Relaxed point defects in MgBeSi2P4 (I-4)

Each is one defect in a periodic cell, named by the atoms that it adds and removes. Nearby atoms may have rearranged, and its site needn't be the most stable one. Unless it was free, the lattice is the bulk crystal's, which may come from another functional.

Sn in place of one P atom (Be6Mg6P23Si12Sn, charge +2, atomic moments summing to 0.5 μB), relaxed in r2SCAN:
48
Lattice="2.6844 -8.0531 -5.2085 2.6844 8.0531 -5.2085 8.0531 -2.6844 5.2085" pbc="T T T"
Be 5.442 -2.694 -7.817
Sn 6.239 1.062 -6.899
P 9.545 -1.296 -6.67
P 4.417 -0.96 -6.68
P 4.05 4.05 -6.631
P 6.609 -4.055 -6.539
Mg 2.798 -2.562 -5.336
Si 5.355 5.263 -5.271
Si 5.363 -5.369 -5.238
Mg 8.082 -2.624 -5.174
Mg 8.019 2.646 -5.092
Mg 2.663 2.655 -5.127
Si 5.337 0.029 -4.771
P 6.681 -6.569 -3.873
P 4.115 -4.101 -3.862
P 11.97 -1.193 -3.902
P 4.124 6.522 -3.922
P 9.52 -4.088 -3.785
P 9.452 1.146 -3.815
P 6.571 4.093 -3.8
P 6.671 -1.291 -3.643
P 3.994 1.253 -3.58
Be 2.453 -5.079 -2.891
Si 5.537 -8.205 -2.848
Be 8.082 -5.343 -2.625
Si 10.724 -2.585 -2.605
Si 10.701 2.661 -2.643
Si 5.353 -2.737 -2.531
Be 2.595 -0.046 -2.511
Be 8.066 -0.008 -2.51
Si 5.353 2.702 -2.495
P 9.313 -6.734 -1.429
P 6.79 -4.045 -1.364
P 3.883 -1.482 -1.379
P 1.408 1.439 -1.378
P 9.273 3.936 -1.433
P 9.265 -1.442 -1.328
P 6.843 1.442 -1.347
Si 8.039 -8.01 -0.099
Si 8.034 -2.739 0.026
Mg 5.391 -0.05 -0.042
Si 8.08 2.712 0.025
Mg 10.72 5.34 -0.036
P 9.334 -3.961 1.386
P 6.791 -1.476 1.398
P 9.327 1.491 1.442
Be 5.389 -2.732 2.562
Si 8.047 0.005 2.595

Co in place of one Si atom (Be6CoMg6P24Si11, charge -1, atomic moments summing to 1.7 μB), loosely relaxed in r2SCAN:
48
Lattice="2.6844 -8.0531 -5.2085 2.6844 8.0531 -5.2085 8.0531 -2.6844 5.2085" pbc="T T T"
Be 5.358 -2.66 -7.808
Be 5.364 2.679 -7.775
P 6.553 -4.129 -6.695
P 4.136 -1.27 -6.609
P 9.513 -1.244 -6.609
P 6.595 1.259 -6.56
P 4.141 4.105 -6.562
Mg 8.036 -2.748 -5.297
Mg 2.682 -8.042 -5.206
Si 5.348 -5.332 -5.249
Si 5.357 -0.032 -5.171
Si 5.394 5.371 -5.155
Mg 2.746 2.633 -5.128
Mg 7.999 2.712 -5.112
P 6.614 -6.578 -3.844
P 4.081 -4.154 -3.803
P 9.476 -4.157 -3.85
P 6.658 -1.292 -3.818
P 11.995 -1.226 -3.803
P 9.481 1.219 -3.801
P 4.106 6.63 -3.803
P 4.153 1.173 -3.719
P 6.611 4.181 -3.706
Si 5.37 -8.026 -2.596
Be 8.043 -5.365 -2.621
Si 5.359 -2.702 -2.603
Si 10.739 -2.71 -2.619
Be 2.664 -0.023 -2.627
Be 8.084 -0.047 -2.594
Co 5.37 2.676 -2.597
Si 10.736 2.668 -2.575
P 6.866 1.434 -1.505
P 9.285 -6.788 -1.413
P 6.802 -3.966 -1.379
P 3.912 -1.433 -1.397
P 9.316 -1.448 -1.376
P 1.433 1.416 -1.418
P 9.295 3.964 -1.407
Mg 5.373 0.072 -0.087
Si 8.061 2.652 -0.053
Si 8.057 -8.041 0
Mg 10.734 -5.371 0.003
Si 8.047 -2.693 0.002
P 6.789 -1.406 1.349
P 9.291 -3.937 1.404
P 9.335 1.461 1.382
Be 5.391 -2.638 2.573
Si 8.067 0.015 2.581

Co in place of one Si atom (Be6CoMg6P24Si11, charge +1), relaxed in r2SCAN:
48
Lattice="2.6844 -8.0531 -5.2085 2.6844 8.0531 -5.2085 8.0531 -2.6844 5.2085" pbc="T T T"
Be 5.42 -2.722 -7.811
Si 8.052 -0.04 -7.84
P 6.466 1.134 -6.652
P 6.623 -4.107 -6.568
P 9.512 -1.26 -6.612
P 4.287 -1.127 -6.62
P 4.115 4.079 -6.613
Si 5.368 -5.375 -5.201
Mg 2.761 -2.628 -5.244
Mg 8.031 -2.612 -5.17
Co 5.383 0.015 -5.189
Mg 2.719 2.615 -5.179
Mg 7.957 2.625 -5.24
Si 5.344 5.33 -5.207
P 6.619 -6.602 -3.8
P 4.09 -4.148 -3.815
P 9.49 -4.119 -3.805
P 11.996 -1.214 -3.845
P 6.517 -1.137 -3.774
P 4.203 1.133 -3.769
P 9.458 1.228 -3.847
P 6.624 4.126 -3.812
P 4.09 6.58 -3.828
Be 2.636 -5.354 -2.636
Be 8.054 -5.357 -2.606
Si 5.33 -2.697 -2.581
Si 10.743 -2.647 -2.624
Be 2.66 -0.039 -2.594
Be 8.071 0.032 -2.592
Si 5.405 2.677 -2.568
Si 10.726 2.671 -2.626
P 9.313 -6.76 -1.404
P 6.792 -3.971 -1.394
P 3.883 -1.436 -1.376
P 9.271 -1.432 -1.393
P 1.469 1.425 -1.416
P 6.85 1.421 -1.365
P 9.291 3.944 -1.415
Si 8.056 -8.023 -0.029
Si 8.036 -2.701 0.004
Mg 5.363 -0.008 0.005
Si 8.083 2.697 0.008
P 9.324 -3.932 1.377
P 6.794 -1.454 1.397
P 9.346 1.455 1.411
Be 5.374 -2.691 2.595
Si 8.062 0.002 2.599
Mg 8.059 -2.681 5.188

Co in place of one Si atom (Be6CoMg6P24Si11, charge -3, atomic moments summing to 1.8 μB), loosely relaxed in r2SCAN:
48
Lattice="2.6844 -8.0531 -5.2085 2.6844 8.0531 -5.2085 8.0531 -2.6844 5.2085" pbc="T T T"
Mg 5.379 -0.004 -10.407
Be 5.411 -2.725 -7.768
Be 5.349 2.683 -7.751
P 6.593 -4.144 -6.64
P 4.149 -1.309 -6.65
P 9.501 -1.251 -6.595
P 4.144 4.133 -6.55
P 6.58 1.243 -6.55
Mg 8.013 -2.761 -5.267
Si 5.361 -5.283 -5.248
Mg 2.696 -2.68 -5.198
Si 5.278 -0.024 -5.178
Mg 2.741 2.624 -5.152
Mg 7.979 2.728 -5.11
P 9.508 -4.173 -3.857
P 6.608 -6.573 -3.845
P 4.067 -4.157 -3.767
P 6.629 -1.258 -3.833
P 11.987 -1.23 -3.803
P 4.087 1.156 -3.779
P 9.462 1.217 -3.791
P 4.136 6.612 -3.798
P 6.654 4.232 -3.74
Be 2.671 -0.013 -2.67
Co 5.375 2.674 -2.719
Si 5.369 -8.017 -2.593
Be 8.054 -5.362 -2.633
Si 5.354 -2.677 -2.603
Si 10.734 -2.724 -2.604
Be 8.038 -0.022 -2.551
Si 10.725 2.67 -2.573
P 6.861 1.43 -1.467
P 9.293 -6.789 -1.404
P 6.795 -3.975 -1.392
P 3.908 -1.383 -1.432
P 9.3 -1.449 -1.39
P 1.44 1.422 -1.401
P 9.29 3.947 -1.387
Mg 5.402 0.086 -0.09
Si 8.066 2.577 -0.05
Si 8.041 -8.032 0.006
Si 2.784 -2.661 0.038
Si 8.031 -2.691 -0.003
P 9.27 -3.944 1.397
P 6.799 -1.404 1.377
P 9.368 1.452 1.402
Be 5.392 -2.639 2.567
Si 8.093 0.013 2.584

Co in place of one Si atom (Be6CoMg6P24Si11, charge -2, atomic moments summing to 2.5 μB), loosely relaxed in r2SCAN:
48
Lattice="2.6844 -8.0531 -5.2085 2.6844 8.0531 -5.2085 8.0531 -2.6844 5.2085" pbc="T T T"
Be 5.388 -2.702 -7.784
Be 5.347 2.685 -7.759
P 6.559 -4.111 -6.611
P 4.142 -1.295 -6.641
P 9.503 -1.258 -6.604
P 6.583 1.241 -6.57
P 4.136 4.136 -6.566
Si 5.349 -5.299 -5.217
Mg 2.693 -2.684 -5.202
Mg 8.026 -2.738 -5.247
Si 5.302 -0.019 -5.19
Mg 2.729 2.639 -5.172
Mg 7.999 2.715 -5.147
P 6.607 -6.587 -3.836
P 9.505 -4.165 -3.846
P 4.07 -4.148 -3.761
P 6.631 -1.251 -3.83
P 11.99 -1.23 -3.804
P 4.112 1.192 -3.801
P 9.472 1.221 -3.811
P 6.638 4.197 -3.778
P 4.123 6.604 -3.816
Be 2.683 0.006 -2.669
Si 5.362 -8.038 -2.6
Be 8.055 -5.371 -2.636
Si 5.367 -2.675 -2.598
Si 10.735 -2.711 -2.603
Be 8.059 -0.026 -2.579
Co 5.379 2.681 -2.598
Si 10.729 2.678 -2.59
P 9.291 -6.793 -1.406
P 6.811 -3.977 -1.402
P 3.906 -1.388 -1.432
P 9.298 -1.443 -1.394
P 1.454 1.423 -1.396
P 6.881 1.397 -1.433
P 9.282 3.938 -1.387
Mg 5.391 0.051 -0.058
Si 8.048 -8.044 -0.002
Si 2.761 -2.667 0.02
Si 8.029 -2.684 -0.009
Mg 0.003 -0.001 0.002
Si 8.067 2.596 -0.026
P 9.282 -3.927 1.384
P 6.796 -1.42 1.388
P 9.362 1.451 1.404
Be 5.378 -2.665 2.569
Si 8.087 0.009 2.594

Co in place of one Si atom (Be6CoMg6P24Si11, atomic moments summing to 1 μB), loosely relaxed in r2SCAN:
48
Lattice="2.6844 -8.0531 -5.2085 2.6844 8.0531 -5.2085 8.0531 -2.6844 5.2085" pbc="T T T"
Be 5.402 -2.697 -7.84
P 4.299 -1.113 -6.7
P 6.434 1.116 -6.731
P 6.622 -4.082 -6.579
P 9.491 -1.242 -6.639
P 4.11 4.04 -6.616
Mg 2.798 -2.57 -5.265
Mg 7.916 2.563 -5.273
Si 5.368 -5.341 -5.208
Mg 7.99 -2.556 -5.164
Co 5.382 0.003 -5.187
Si 5.35 5.292 -5.214
Mg 2.763 2.569 -5.137
P 11.977 -1.192 -3.885
P 4.1 6.555 -3.869
P 6.615 -6.587 -3.819
P 4.104 -4.106 -3.822
P 9.471 -4.1 -3.832
P 9.443 1.231 -3.835
P 6.628 4.087 -3.814
P 6.525 -1.11 -3.697
P 4.224 1.104 -3.693
Si 5.343 -8.082 -2.675
Be 2.653 -5.359 -2.68
Si 10.757 -2.651 -2.657
Be 8.055 -5.348 -2.609
Si 5.358 -2.683 -2.551
Be 2.678 -0.025 -2.552
Si 10.731 2.658 -2.614
Be 8.045 5.351 -2.618
Be 8.07 0.007 -2.548
Si 5.397 2.666 -2.538
P 9.315 -6.737 -1.401
P 6.794 -3.99 -1.367
P 9.304 -1.448 -1.375
P 1.455 1.443 -1.395
P 9.292 3.944 -1.412
P 3.886 -1.46 -1.344
P 6.854 1.423 -1.331
Si 8.032 -8.005 -0.046
Si 8.054 -2.711 0.016
Mg 5.36 -0.016 0.016
Si 8.083 2.703 0.018
P 9.33 -3.938 1.403
P 6.798 -1.462 1.403
P 9.345 1.442 1.4
Si 8.055 0.009 2.605
Mg 8.054 -2.683 5.193

Co in place of one Si atom (Be6CoMg6P24Si11, charge +3), loosely relaxed in r2SCAN:
48
Lattice="2.6844 -8.0531 -5.2085 2.6844 8.0531 -5.2085 8.0531 -2.6844 5.2085" pbc="T T T"
Be 5.262 -2.651 -7.908
Si 8.058 -0.036 -7.762
Be 5.353 2.64 -7.77
P 4.1 -1.314 -6.617
P 9.469 -1.347 -6.585
P 6.611 1.242 -6.581
P 4.151 4.095 -6.589
Mg 7.908 -2.893 -5.396
Si 5.407 -0.085 -5.257
Si 10.728 -0.059 -5.212
Mg 2.655 -2.674 -5.15
Mg 2.766 2.661 -5.149
Mg 8.002 2.677 -5.108
Si 5.392 -5.334 -4.871
P 12.041 -1.263 -3.852
P 9.382 -4.137 -3.817
P 6.659 -1.34 -3.848
P 9.486 1.183 -3.803
P 4.089 6.597 -3.803
P 6.699 -6.641 -3.703
P 4.053 -4.088 -3.679
P 4.235 1.12 -3.74
P 6.482 4.136 -3.657
Be 8.103 -0.09 -2.666
Co 5.343 2.621 -2.662
Si 10.739 -2.704 -2.649
Be 2.725 -0.043 -2.601
Si 10.749 2.64 -2.601
Be 8.05 -5.353 -2.507
Si 5.387 -2.676 -2.522
P 3.536 3.435 -1.699
P 6.903 1.613 -1.643
P 1.81 1.805 -1.58
P 9.266 3.951 -1.459
P 9.347 -1.429 -1.365
P 9.263 -6.791 -1.345
P 6.806 -3.946 -1.298
P 3.952 -1.386 -1.332
Mg 0.119 0.063 -0.097
Mg 5.435 0.132 -0.072
Si 2.673 -2.674 0.001
Si 8.085 -2.665 0.027
Si 8.007 2.759 -0.003
P 9.295 1.49 1.302
P 6.824 -1.372 1.371
P 9.3 -3.889 1.471
Be 5.435 -2.625 2.586
Si 8.023 0.134 2.561

Co in place of one Si atom (Be6CoMg6P24Si11, charge +2, atomic moments summing to 0.6 μB), relaxed in r2SCAN:
48
Lattice="2.6844 -8.0531 -5.2085 2.6844 8.0531 -5.2085 8.0531 -2.6844 5.2085" pbc="T T T"
Be 5.346 -2.638 -7.852
Be 5.369 2.661 -7.822
P 4.127 -1.278 -6.594
P 9.491 -1.284 -6.625
P 6.611 1.265 -6.608
P 4.136 4.075 -6.608
Mg 8.035 -2.763 -5.299
Si 5.357 -5.387 -5.165
Si 5.412 -0.031 -5.234
Si 10.729 -0.03 -5.219
Mg 2.734 2.665 -5.134
Mg 8.009 2.676 -5.131
P 6.657 -6.604 -3.818
P 9.434 -4.15 -3.796
P 4.09 -4.147 -3.807
P 6.644 -1.292 -3.822
P 11.998 -1.248 -3.82
P 9.466 1.19 -3.804
P 4.105 6.595 -3.81
P 4.249 1.204 -3.697
P 6.499 4.147 -3.702
Si 5.382 -8.048 -2.615
Be 8.03 -5.378 -2.577
Si 5.365 -2.719 -2.6
Si 10.737 -2.695 -2.62
Be 8.09 -0.079 -2.627
Be 2.643 -0.013 -2.596
Si 10.736 2.646 -2.609
Co 5.373 2.686 -2.601
P 6.865 1.545 -1.551
P 3.855 3.792 -1.554
P 9.258 -6.798 -1.388
P 6.79 -3.968 -1.356
P 3.929 -1.425 -1.408
P 1.478 1.444 -1.44
P 9.256 3.923 -1.441
P 9.32 -1.442 -1.349
Mg 5.386 0.054 -0.078
Mg 10.716 -5.383 0.009
Si 2.655 -2.678 -0.035
Si 8.044 -2.695 0.006
Si 8.038 2.705 0.017
P 9.295 -3.926 1.409
P 6.79 -1.416 1.354
P 9.313 1.452 1.402
Be 5.406 -2.651 2.591
Si 8.028 0.023 2.606
Mg 8.051 -2.683 5.181

Ag in place of one Mg atom (AgBe6Mg5P24Si12, charge -1), relaxed in r2SCAN:
48
Lattice="2.6844 -8.0531 -5.2085 2.6844 8.0531 -5.2085 8.0531 -2.6844 5.2085" pbc="T T T"
Be 5.382 -2.669 -7.83
Si 8.04 -0.017 -7.827
Be 5.351 2.677 -7.823
P 6.601 -4.108 -6.609
P 4.138 -1.264 -6.609
P 9.509 -1.26 -6.612
P 6.599 1.262 -6.611
P 4.13 4.117 -6.609
Si 5.359 -5.383 -5.23
Mg 8.06 -2.686 -5.214
Si 5.37 0.002 -5.216
Si 10.746 -0.013 -5.194
Mg 8.049 2.678 -5.203
Si 5.35 5.38 -5.194
P 6.618 -6.603 -3.817
P 4.105 -4.147 -3.823
P 9.487 -4.136 -3.818
P 6.624 -1.237 -3.815
P 12.022 -1.241 -3.827
P 4.11 1.23 -3.819
P 9.479 1.229 -3.815
P 6.622 4.138 -3.815
P 4.084 6.616 -3.83
Be 8.059 -5.375 -2.612
Si 5.361 -2.694 -2.608
Si 10.759 -2.67 -2.623
Be 2.671 0.009 -2.602
Be 8.054 -0.001 -2.608
Si 5.37 2.683 -2.605
Si 10.719 2.7 -2.592
Be 8.059 5.361 -2.601
P 9.285 -6.806 -1.401
P 6.82 -3.951 -1.402
P 3.91 -1.429 -1.4
P 9.283 -1.426 -1.403
P 1.443 1.401 -1.396
P 6.821 1.42 -1.401
P 9.29 3.969 -1.397
Mg 10.73 -5.371 -0.004
Si 8.052 -2.683 -0.002
Mg 5.364 -0.002 -0.001
Mg 10.732 0.005 -0.001
Si 8.068 2.699 -0.019
P 9.31 -3.916 1.392
P 6.792 -1.455 1.39
P 9.312 1.462 1.394
Si 8.071 -0.015 2.61
Ag 8.049 -2.687 5.197

Ag in place of one Mg atom (AgBe6Mg5P24Si12, charge +1, atomic moments summing to 1.1 μB), relaxed in r2SCAN:
48
Lattice="2.6844 -8.0531 -5.2085 2.6844 8.0531 -5.2085 8.0531 -2.6844 5.2085" pbc="T T T"
Be 5.343 -2.68 -7.835
P 6.607 -4.086 -6.622
P 4.136 -1.266 -6.621
P 9.49 -1.267 -6.643
P 6.585 1.263 -6.607
P 4.136 4.08 -6.624
Si 5.382 -5.326 -5.202
Mg 8.054 -2.675 -5.211
Si 5.354 -0.004 -5.211
Mg 8.051 2.679 -5.202
P 6.636 -6.578 -3.82
P 4.109 -4.119 -3.809
P 9.462 -4.15 -3.828
P 6.625 -1.23 -3.82
P 11.987 -1.216 -3.844
P 4.087 1.225 -3.809
P 9.499 1.199 -3.79
P 6.611 4.158 -3.783
P 4.098 6.581 -3.839
Si 5.361 -8.022 -2.63
Be 2.71 -5.374 -2.637
Be 8.048 -5.355 -2.606
Si 5.378 -2.68 -2.603
Si 10.732 -2.712 -2.624
Be 2.673 -0.008 -2.582
Be 8.045 -0.015 -2.615
Si 5.354 2.673 -2.605
P 9.289 -6.774 -1.414
P 6.82 -3.949 -1.39
P 3.927 -1.415 -1.4
P 9.289 -1.427 -1.416
P 6.813 1.406 -1.413
P 1.468 1.441 -1.341
P 9.275 3.913 -1.341
Si 8.046 -8.038 -0.069
Si 2.694 -2.695 -0.054
Mg 10.734 -5.359 0.003
Si 8.066 -2.689 -0.005
Mg 5.373 -0.005 0.018
Mg 10.728 -0.008 -0.002
Si 8.027 2.646 0.012
P 9.317 -3.909 1.409
P 6.807 -1.463 1.4
P 9.314 1.433 1.407
Si 8.072 -5.366 2.61
Be 5.396 -2.668 2.611
Si 8.05 -0.011 2.619
Ag 8.055 -2.685 5.172

Ag in place of one Mg atom (AgBe6Mg5P24Si12, charge +3, atomic moments summing to 1.1 μB), relaxed in r2SCAN:
48
Lattice="2.6844 -8.0531 -5.2085 2.6844 8.0531 -5.2085 8.0531 -2.6844 5.2085" pbc="T T T"
Ag 5.366 0 -10.379
Be 5.333 -2.681 -7.821
P 6.55 -4.139 -6.618
P 4.129 -1.271 -6.62
P 9.473 -1.286 -6.629
P 6.59 1.27 -6.593
P 4.139 4.082 -6.615
Si 5.35 -5.361 -5.158
Mg 8.021 -2.696 -5.21
Si 5.355 -0.012 -5.228
Mg 2.688 2.672 -5.206
Mg 8.048 2.692 -5.188
P 6.636 -6.589 -3.799
P 4.092 -4.129 -3.782
P 9.464 -4.15 -3.815
P 6.621 -1.221 -3.808
P 11.973 -1.189 -3.824
P 4.098 1.207 -3.793
P 9.516 1.185 -3.781
P 6.59 4.183 -3.76
P 4.109 6.561 -3.818
Si 5.36 -8.025 -2.616
Be 2.71 -5.372 -2.621
Be 8.043 -5.348 -2.614
Si 5.382 -2.682 -2.605
Si 10.727 -2.707 -2.62
Be 2.688 -0.043 -2.608
Be 8.058 -0.015 -2.629
Si 5.349 2.673 -2.61
P 9.282 -6.771 -1.424
P 6.817 -3.962 -1.391
P 3.945 -1.401 -1.399
P 9.299 -1.414 -1.414
P 1.451 1.409 -1.373
P 6.87 1.451 -1.44
P 9.293 3.941 -1.386
Si 8.039 -8.037 -0.097
Si 2.704 -2.685 -0.076
Mg 10.738 -5.372 -0.006
Si 8.067 -2.688 -0.039
Mg 5.398 0.032 -0.007
Si 8.054 2.674 0.033
P 9.323 -3.896 1.394
P 6.803 -1.469 1.38
P 9.327 1.435 1.42
Si 8.108 -5.372 2.579
Be 5.384 -2.635 2.585
Si 8.017 -0.004 2.588

Ag in place of one Mg atom (AgBe6Mg5P24Si12, atomic moments summing to 0.6 μB), relaxed in r2SCAN:
48
Lattice="2.6844 -8.0531 -5.2085 2.6844 8.0531 -5.2085 8.0531 -2.6844 5.2085" pbc="T T T"
Be 5.354 -2.687 -7.805
Si 8.038 0.016 -7.808
P 6.594 -4.109 -6.597
P 4.133 -1.268 -6.595
P 9.497 -1.274 -6.62
P 6.592 1.273 -6.58
P 4.116 4.111 -6.615
Si 5.341 -5.372 -5.222
Mg 8.047 -2.683 -5.201
Si 5.359 -0.001 -5.201
Mg 8.05 2.691 -5.177
P 6.61 -6.596 -3.822
P 4.094 -4.139 -3.812
P 9.481 -4.141 -3.826
P 6.616 -1.235 -3.806
P 12.038 -1.239 -3.795
P 4.092 1.233 -3.814
P 9.504 1.194 -3.812
P 6.584 4.177 -3.8
P 4.053 6.613 -3.782
Be 2.691 -5.368 -2.6
Be 8.043 -5.368 -2.618
Si 5.353 -2.688 -2.602
Si 10.748 -2.7 -2.612
Be 2.657 0.007 -2.612
Be 8.052 -0.009 -2.615
Si 5.352 2.683 -2.605
P 9.283 -6.796 -1.421
P 6.809 -3.953 -1.399
P 3.898 -1.41 -1.405
P 9.285 -1.425 -1.411
P 1.425 1.418 -1.397
P 6.821 1.425 -1.415
P 9.29 3.956 -1.405
Si 8.077 -8.074 -0.032
Mg 10.72 -5.376 -0.001
Si 2.644 -2.653 -0.024
Si 8.049 -2.684 -0.016
Mg 5.36 0.011 -0.008
Mg 10.724 0.002 -0.001
Si 8.063 2.692 -0.023
P 9.304 -3.911 1.384
P 6.788 -1.449 1.375
P 9.312 1.462 1.39
Si 8.045 -5.357 2.597
Be 5.379 -2.675 2.592
Si 8.058 -0.005 2.586
Ag 8.049 -2.689 5.192

Ag in place of one Mg atom (AgBe6Mg5P24Si12, charge +2, atomic moments summing to 1.6 μB), relaxed in r2SCAN:
48
Lattice="2.6844 -8.0531 -5.2085 2.6844 8.0531 -5.2085 8.0531 -2.6844 5.2085" pbc="T T T"
Ag 5.365 -0.003 -10.398
Be 5.334 -2.675 -7.824
P 6.548 -4.142 -6.626
P 4.132 -1.267 -6.621
P 9.475 -1.281 -6.63
P 6.582 1.263 -6.602
P 4.144 4.086 -6.614
Mg 8.024 -2.7 -5.217
Si 5.355 -0.012 -5.213
Mg 2.685 2.674 -5.21
Mg 8.046 2.688 -5.204
Si 5.358 -5.361 -5.144
P 6.644 -6.597 -3.803
P 4.094 -4.121 -3.795
P 9.46 -4.141 -3.818
P 6.629 -1.233 -3.822
P 11.969 -1.199 -3.834
P 4.102 1.224 -3.806
P 9.499 1.204 -3.79
P 6.6 4.164 -3.776
P 4.116 6.565 -3.833
Si 5.36 -8.028 -2.613
Be 2.707 -5.372 -2.624
Be 8.043 -5.349 -2.603
Si 5.385 -2.682 -2.606
Si 10.725 -2.704 -2.611
Be 2.69 -0.032 -2.603
Be 8.057 -0.018 -2.622
Si 5.357 2.671 -2.601
P 9.277 -6.775 -1.415
P 6.82 -3.95 -1.39
P 3.945 -1.405 -1.408
P 9.29 -1.421 -1.408
P 1.466 1.424 -1.381
P 6.872 1.45 -1.432
P 9.279 3.929 -1.392
Si 8.03 -8.036 -0.074
Si 2.712 -2.685 -0.064
Mg 10.737 -5.367 -0.006
Si 8.065 -2.689 -0.011
Mg 5.396 0.026 -0.008
Si 8.05 2.674 0.051
P 9.327 -3.906 1.394
P 6.797 -1.457 1.379
P 9.327 1.428 1.414
Si 8.103 -5.373 2.586
Be 5.381 -2.642 2.591
Si 8.017 -0.003 2.6
